Relaxed surfaces of BaLa2Se4 (I-42d)

Miller indices refer to the conventional cell with roughly a = 9.3 Å, c = 9.3 Å. A slab's termination, or an adsorbate's site, needn't be the most stable one. Unless it was free, the lattice is the bulk crystal's, which may come from another functional.

A (100) slab (6 Ba, 12 La and 24 Se atoms), relaxed in r2SCAN with the first 16 atoms held:
42
Lattice="9.2645 0 0 0 9.333 0 0 0 29.7995" pbc="T T F"
La 1.158 5.838 12.567
La 5.79 8.161 12.567
Se 7.522 5.38 13.311
Se 8.691 8.62 13.311
La 8.106 2.333 13.728
Se 5.206 1.588 14.186
Se 1.743 3.078 14.186
Ba 2.316 0 14.9
Ba 4.632 4.667 14.9
Se 1.743 6.255 15.613
Se 5.206 7.745 15.613
La 8.106 7 16.072
Se 8.691 0.713 16.488
Se 7.522 3.953 16.488
La 5.79 1.172 17.233
La 1.158 3.495 17.233
Se 4.426 5.339 7.491
Se 2.823 1.182 8.738
La 2.279 4.052 8.723
La 3.635 7.662 9.077
Se 0.798 6.469 9.409
Se 6.407 7.749 9.777
Ba 6.904 4.673 9.903
Ba 9.095 0.129 10.119
Se 0.513 3.156 11.03
Se 6.397 1.697 11.104
Se 3.908 5.038 11.351
La 3.499 2.106 11.701
Se 2.864 8.492 11.909
Se 2.864 0.841 17.891
La 3.499 7.227 18.099
Se 3.908 4.295 18.449
Se 6.397 7.636 18.696
Se 0.513 6.177 18.77
Ba 9.095 9.204 19.681
Ba 6.904 4.66 19.897
Se 6.407 1.584 20.022
Se 0.798 2.864 20.391
La 3.635 1.671 20.722
La 2.279 5.281 21.077
Se 2.823 8.151 21.062
Se 4.426 3.994 22.308

A (100) slab (6 Ba, 12 La and 24 Se atoms), relaxed in r2SCAN with the first 17 atoms held:
42
Lattice="9.2645 0 0 0 9.333 0 0 0 29.3829" pbc="T T F"
Se 2.89 0.713 12.15
Se 4.059 3.953 12.15
La 3.474 7 12.567
Se 0.574 6.255 13.025
Se 6.375 7.745 13.025
Ba 0 0 13.738
Ba 6.948 4.667 13.738
Se 6.375 1.588 14.452
Se 0.574 3.078 14.452
La 3.474 2.333 14.91
Se 4.059 5.38 15.327
Se 2.89 8.62 15.327
La 1.158 5.838 16.072
La 5.79 8.161 16.072
Se 7.522 5.38 16.816
Se 8.691 8.62 16.816
La 8.106 2.333 17.233
La 8.106 2.333 8.346
Se 5.342 1.727 8.358
Se 1.606 2.94 8.358
Ba 4.311 4.698 9.023
Ba 2.637 9.302 9.023
Se 1.648 6.346 9.782
Se 5.301 7.653 9.782
Se 8.721 0.577 10.495
Se 7.492 4.09 10.495
La 8.106 7 10.64
La 5.738 1.107 11.474
La 1.211 3.56 11.474
Se 5.162 1.708 17.556
Se 1.787 2.959 17.556
Ba 4.617 4.845 18.526
Ba 2.331 9.155 18.526
Se 1.593 6.126 18.993
Se 5.355 7.874 18.993
La 8.106 7 19.378
Se 8.554 0.659 20.02
Se 7.659 4.008 20.02
La 5.578 1.591 20.627
La 1.371 3.076 20.627
Se 2.936 0.685 21.373
Se 4.012 3.981 21.373

A (321) slab (10 Ba, 20 La and 40 Se atoms), relaxed in r2SCAN with the first 31 atoms held:
70
Lattice="8.0629 0 0 -2.8194 20.0732 0 0 0 29.7651" pbc="T T F"
Ba 5.323 11.501 12.324
Se 1.698 2.994 12.447
Se 0.252 13.055 12.438
Se 5.539 4.801 12.886
Ba -1.449 19.747 12.947
Se 0.328 7.253 13.148
La -1.417 15.447 13.575
Se 6.909 1.235 14.175
La 2.589 18.676 14.19
Se 4.283 13.733 14.386
La 4.038 2.729 14.508
La 5.355 7.741 14.503
Se 3.156 10.138 14.522
Se -0.876 10.152 14.564
Ba 0 4.339 14.817
Se 2.992 5.893 14.931
Se 1.619 15.906 14.94
Ba 1.291 12.586 15.441
Se 5.46 17.713 15.379
Se 3.068 0.091 15.641
La 1.324 8.285 16.068
La 5.329 11.515 16.683
Se -1.233 14.147 16.668
Se 7.024 6.571 16.879
La 0.033 0.579 16.996
Se 5.896 2.976 17.015
La 3.959 15.64 17.001
Se 1.865 2.991 17.057
Ba -0.079 17.251 17.31
Se 4.359 8.745 17.433
Se 2.913 18.805 17.424
Se 0.121 19.442 8.216
Se 1.3 15.562 9.104
Se 4.56 4.167 9.538
La 0.088 12.905 9.531
La 2.546 1.996 9.619
Se 0.65 4.553 9.588
La -1.142 17.246 9.721
Ba 2.655 18.653 9.732
Se 0.045 0.32 10.014
Se -0.69 10.089 9.983
Ba 6.589 6.867 10.246
Se 2.783 12.083 10.396
Se 5.757 14.5 10.528
La 6.764 2.721 11.093
La 2.733 5.606 11.624
Se 4.026 8.279 11.65
Se 4.381 0.826 11.847
La 2.722 14.848 11.786
La 1.365 9.961 12.069
Se 0.52 17.339 12.107
Se 4.498 17.312 12.058
Se 0.257 10.551 17.898
Ba 3.847 5.52 17.982
Se 3.019 12.876 18.013
La 4.092 1.047 18.384
La -0.462 4.318 19.083
La 6.736 8.4 19.292
Se -1.065 19.62 19.261
Se 1.326 6.976 19.357
La 0.002 13.389 19.439
Se 2.025 15.845 19.574
Se -2.159 15.663 19.753
Se 6.626 1.515 19.988
Ba 2.694 9.886 19.953
Se 5.664 11.401 20.074
Ba 4.243 18.397 20.355
Se 5.745 5.965 20.528
La 3.855 13.754 20.652
Se 1.552 12.337 21.668

A (112) slab (6 Ba, 12 La and 24 Se atoms), relaxed in r2SCAN with the first 18 atoms held:
42
Lattice="8.0629 0 0 0 13.1989 0 0 0 26.815" pbc="T T F"
Se 5.264 1.672 11.332
Se 1.233 8.227 11.332
Se 3.779 10.518 11.691
Se 7.811 12.58 11.691
Se 6.277 4.927 12.043
Se 2.246 4.972 12.043
La 0.072 2.478 12.633
La 4.104 7.421 12.633
Se 2.412 0.619 13.562
Se 6.444 9.28 13.562
La 1.417 10.72 13.577
La 5.448 12.378 13.577
Ba 4.111 3.3 14.053
Ba 0.079 6.599 14.053
Se 6.634 1.628 15.124
Se 2.603 8.272 15.124
Se 1.118 3.918 15.483
Se 5.15 5.981 15.483
Se 5.996 3.487 8.022
Se 1.965 6.413 8.022
Se 0.873 11.358 8.331
Se 4.904 11.741 8.331
La 6.792 0.692 8.922
La 2.761 9.207 8.922
La 3.75 4.491 9.528
La 7.781 5.409 9.528
Se 1.067 2.642 9.724
Se 5.099 7.258 9.724
Ba 6.777 9.927 10.139
Ba 2.745 13.171 10.139
Se 7.679 11.489 16.209
Se 3.647 11.609 16.209
La 1.434 0.997 16.376
La 5.466 8.902 16.376
La 6.812 4.113 17.253
La 2.78 5.786 17.253
Se 3.981 2.961 17.598
Se 8.013 6.938 17.598
Ba 5.646 0.24 17.903
Ba 1.615 9.66 17.903
Se 0.053 1.968 18.768
Se 4.084 7.931 18.768
